Relaxed surfaces of Zr4Re5Tc3 (P-6m2)

Miller indices refer to the conventional cell with roughly a = 5.2 Å, c = 8.6 Å. A slab's termination, or an adsorbate's site, needn't be the most stable one. Unless it was free, the lattice is the bulk crystal's, which may come from another functional.

A (10-10) slab (10 Re, 6 Tc and 8 Zr atoms), relaxed in RPBE with the first 12 atoms held:
24
Lattice="5.308 0 0 0 8.6834 0 0 0 22.7559" pbc="T T F"
Zr 0 2.672 6.406
Zr 0 6.011 6.406
Re 2.654 4.342 6.459
Tc 1.258 0 7.039
Tc 4.05 0 7.039
Re 2.654 2.093 7.7
Re 2.654 6.59 7.7
Re 1.294 4.342 8.606
Re 4.014 4.342 8.606
Tc 2.654 0 9.409
Zr 0 1.656 9.353
Zr 0 7.028 9.353
Re 0 4.342 10.822
Zr 2.654 2.729 10.852
Zr 2.654 5.955 10.852
Tc 1.403 0 11.635
Tc 3.905 0 11.635
Re 0 2.179 12.528
Re 0 6.505 12.528
Re 1.36 4.342 13.166
Re 3.948 4.342 13.166
Tc 0 0 13.81
Zr 2.654 1.718 13.832
Zr 2.654 6.966 13.832

A (10-10) slab with O added as an adsorbate (1 O, 10 Re, 6 Tc and 8 Zr atoms), relaxed in RPBE with the first 12 atoms held:
25
Lattice="5.308 0 0 0 8.6834 0 0 0 22.7559" pbc="T T F"
Zr 0 2.672 6.406
Zr 0 6.011 6.406
Re 2.654 4.342 6.459
Tc 1.258 0 7.039
Tc 4.05 0 7.039
Re 2.654 2.093 7.7
Re 2.654 6.59 7.7
Re 1.294 4.342 8.606
Re 4.014 4.342 8.606
Tc 2.654 0 9.409
Zr 0 1.656 9.353
Zr 0 7.028 9.353
Re 0.008 4.342 10.819
Zr 2.668 2.716 10.861
Zr 2.669 5.968 10.862
Tc 1.421 0 11.628
Tc 3.944 0 11.609
Re 0.032 2.117 12.542
Re 0.033 6.567 12.543
Re 1.365 4.342 13.092
Re 3.871 4.342 13.086
Zr 2.677 1.607 13.888
Zr 2.677 7.078 13.888
Tc 5.24 0 13.959
O 3.486 0.001 15.013

A (10-10) slab with O added as an adsorbate (1 O, 10 Re, 6 Tc and 8 Zr atoms), relaxed in RPBE with the first 12 atoms held:
25
Lattice="5.308 0 0 0 8.6834 0 0 0 22.7559" pbc="T T F"
Tc 0 0 6.441
Zr 2.654 1.705 6.417
Zr 2.654 6.979 6.417
Re 1.36 4.342 7.066
Re 3.948 4.342 7.066
Re 0 2.184 7.716
Re 0 6.5 7.716
Tc 1.376 0 8.633
Tc 3.932 0 8.633
Zr 2.654 2.714 9.371
Re 0 4.342 9.409
Zr 2.654 5.969 9.371
Tc 2.672 0 10.849
Zr 0.017 1.639 10.87
Zr 0.017 7.045 10.87
Re 1.326 4.342 11.626
Re 4.067 4.342 11.62
Re 2.69 2.151 12.544
Re 2.69 6.533 12.544
Tc 1.107 0 13.091
Tc 4.042 0 13.127
Zr 0.018 2.76 13.894
Re 2.622 4.342 13.899
Zr 0.018 5.924 13.894
O 0.958 4.342 15.023
